Relaxed surfaces of LaAcGaN3 (C2/c)

Miller indices refer to the conventional cell with roughly a = 5.8 Å, b = 11.1 Å, c = 12.1 Å, beta = 93.4°. A slab's termination, or an adsorbate's site, needn't be the most stable one. Unless it was free, the lattice is the bulk crystal's, which may come from another functional.

A (10-1) slab (16 Ac, 16 Ga, 16 La and 48 N atoms), relaxed in r2SCAN+rVV10 with the first 48 atoms held:
96
Lattice="11.0594 0 0 0 13.1845 0 0 0 25.2775" pbc="T T F"
Ga 11.022 1.978 10.549
Ga 5.567 8.571 10.549
Ac 3.229 2.098 10.582
Ac 2.301 8.691 10.582
N 9.089 2.252 10.972
La 6.678 2.951 10.989
N 1.062 3.54 10.995
N 7.5 8.845 10.972
La 9.912 9.543 10.989
N 4.468 10.132 10.995
N 1.002 0.497 11.314
N 5.556 0.497 11.314
N 4.528 7.089 11.314
N 11.033 7.089 11.314
N 4.468 4.046 11.633
La 9.912 4.635 11.639
N 1.062 10.638 11.633
La 6.678 11.227 11.639
N 7.5 5.333 11.656
N 9.089 11.925 11.656
Ac 2.301 5.487 12.046
Ac 3.229 12.079 12.046
Ga 5.567 5.607 12.079
Ga 11.022 12.199 12.079
Ga 5.493 0.859 13.199
Ac 8.759 0.979 13.232
Ga 0.037 7.451 13.199
Ac 7.83 7.571 13.232
N 3.559 1.133 13.621
La 1.148 1.831 13.638
N 6.591 2.42 13.644
N 1.971 7.725 13.621
La 4.382 8.423 13.638
N 9.998 9.012 13.644
N 5.504 5.969 13.963
N 10.058 5.969 13.963
N 0.026 12.561 13.963
N 6.532 12.561 13.963
N 9.998 2.926 14.283
La 4.382 3.515 14.289
N 1.971 4.213 14.306
N 6.591 9.518 14.283
La 1.148 10.107 14.289
N 3.559 10.806 14.306
Ac 7.83 4.367 14.695
Ga 0.037 4.487 14.728
Ac 8.759 10.96 14.695
Ga 5.493 11.08 14.728
Ga 5.415 3.142 8.191
Ac 8.801 3.131 8.16
Ga 0.115 9.734 8.191
Ac 7.788 9.723 8.16
N 3.603 3.549 8.446
N 1.926 10.142 8.446
La 1.242 4.025 8.484
La 4.288 10.618 8.484
N 10.926 1.715 8.601
N 6.608 4.587 8.567
N 5.663 8.307 8.601
N 9.981 11.179 8.567
N 6.477 1.643 8.677
N 10.113 8.235 8.677
La 4.312 5.977 8.943
La 1.218 12.57 8.943
N 9.973 5.051 9.055
N 6.616 11.643 9.055
N 1.952 6.264 9.186
N 3.578 12.856 9.186
Ga 5.491 0.099 9.382
Ac 7.847 6.507 9.426
Ga 0.038 6.691 9.382
Ac 8.742 13.099 9.426
Ga 5.568 6.367 15.895
Ac 2.317 6.551 15.851
Ga 11.021 12.959 15.895
Ac 3.213 13.143 15.851
N 9.107 0.202 16.091
N 7.482 6.794 16.091
N 1.086 1.415 16.222
N 4.443 8.007 16.222
La 6.748 0.488 16.335
La 9.841 7.081 16.335
N 4.583 4.823 16.6
N 0.947 11.415 16.6
N 4.451 1.879 16.711
N 0.134 4.751 16.677
N 1.078 8.471 16.711
N 5.396 11.343 16.677
La 9.818 2.44 16.794
N 7.456 2.916 16.831
La 6.772 9.033 16.794
N 9.133 9.509 16.831
Ac 2.259 3.335 17.117
Ga 5.645 3.324 17.086
Ac 3.271 9.927 17.117
Ga 10.945 9.916 17.086
